Relaxed crystal structures

K2PdS (Cmcm), relaxed in r2SCAN:
{"group": "Cmcm", "cell": {"a": 9.306, "b": 7.325, "c": 5.807}, "sites": [["K", "8g", 0.1747, 0.6461, 0.25], ["Pd", "4a", 0, 0, 0], ["S", "4c", 0, 0.2594, 0.25]]}

Cs2PdS (Cmcm), relaxed in r2SCAN:
{"group": "Cmcm", "cell": {"a": 10.46, "b": 7.614, "c": 6.289}, "sites": [["Cs", "8g", 0.1744, 0.6522, 0.25], ["Pd", "4a", 0, 0, 0], ["S", "4c", 0, 0.2371, 0.25]]}

K4Pd3S2 (P-3m1), relaxed in r2SCAN:
{"group": "P-3m1", "cell": {"a": 5.769, "c": 7.735}, "sites": [["K", "2c", 0, 0, 0.2077], ["K", "2d", "1/3", "2/3", 0.6445], ["Pd", "3e", 0.5, 0, 0], ["S", "2d", "1/3", "2/3", 0.2318]]}

SrLa2Pd3S4 (I-42d), relaxed in r2SCAN:
{"group": "I-42d", "cell": {"a": 9.488, "c": 9.372}, "sites": [["Sr", "4a", 0, 0, 0], ["La", "8d", 0.3686, 0.25, 0.125], ["Pd", "4b", 0, 0, 0.5], ["Pd", "8d", 0.8747, 0.25, 0.125], ["S", "16e", 0.0754, 0.3254, 0.9481]]}

BaPdS2 (Cmcm), relaxed in r2SCAN:
{"group": "Cmcm", "cell": {"a": 6.83, "b": 10.713, "c": 5.653}, "sites": [["Ba", "4c", 0, 0.3492, 0.25], ["Pd", "4a", 0, 0, 0], ["S", "8g", 0.2356, 0.0949, 0.25]]}

BaPdS (P63/mmc), relaxed in r2SCAN:
{"group": "P6_3/mmc", "cell": {"a": 4.384, "c": 8.51}, "sites": [["Ba", "2a", 0, 0, 0], ["Pd", "2d", "1/3", "2/3", 0.75], ["S", "2c", "1/3", "2/3", 0.25]]}

Li2PdS (F-43m), relaxed in r2SCAN:
{"group": "F-43m", "cell": {"a": 5.96}, "sites": [["S", "4a", 0, 0, 0], ["Li", "4b", 0.5, 0.5, 0.5], ["Pd", "4c", 0.25, 0.25, 0.25], ["Li", "4d", 0.75, 0.75, 0.75]]}

Li3TaPd3S4 (P-43m), relaxed in r2SCAN:
{"group": "P-43m", "cell": {"a": 5.827}, "sites": [["Li", "3c", 0, 0.5, 0.5], ["Ta", "1a", 0, 0, 0], ["Pd", "3d", 0.5, 0, 0], ["S", "4e", 0.2345, 0.2345, 0.2345]]}

K2PdS (Cmcm), relaxed in r2SCANh:
{"group": "Cmcm", "cell": {"a": 9.301, "b": 7.303, "c": 5.833}, "sites": [["K", "8g", 0.1749, 0.6464, 0.25], ["Pd", "4a", 0, 0, 0], ["S", "4c", 0, 0.259, 0.25]]}

Rb2PdS (Cmcm), relaxed in r2SCAN:
{"group": "Cmcm", "cell": {"a": 9.814, "b": 7.535, "c": 5.969}, "sites": [["Rb", "8g", 0.1745, 0.6466, 0.25], ["Pd", "4a", 0, 0, 0], ["S", "4c", 0, 0.249, 0.25]]}

K2PdS (P63/mmc), relaxed in r2SCAN:
{"group": "P6_3/mmc", "cell": {"a": 9.082, "c": 9.428}, "sites": [["K", "12k", 0.1891, 0.3782, 0.0753], ["Pd", "6h", 0.5588, 0.1176, 0.25], ["S", "6h", 0.8382, 0.6764, 0.25]]}

BaPdS (Cmcm), relaxed in r2SCAN:
{"group": "Cmcm", "cell": {"a": 6.199, "b": 8.003, "c": 6.182}, "sites": [["Ba", "4c", 0, 0.6516, 0.25], ["Pd", "4a", 0, 0, 0], ["S", "4c", 0, 0.2242, 0.25]]}

Cs2PdS (P63/mmc), relaxed in r2SCAN:
{"group": "P6_3/mmc", "cell": {"a": 9.717, "c": 10.379}, "sites": [["Cs", "12k", 0.1949, 0.3898, 0.0749], ["Pd", "6h", 0.5649, 0.1298, 0.25], ["S", "6h", 0.8277, 0.6554, 0.25]]}

K2Pd3S4 (Fmmm), relaxed in r2SCAN:
{"group": "Fmmm", "cell": {"a": 6.2, "b": 10.557, "c": 12.951}, "sites": [["K", "8i", 0, 0, 0.3432], ["Pd", "4a", 0, 0, 0], ["Pd", "8e", 0.25, 0.25, 0], ["S", "16m", 0, 0.1672, 0.1195]]}
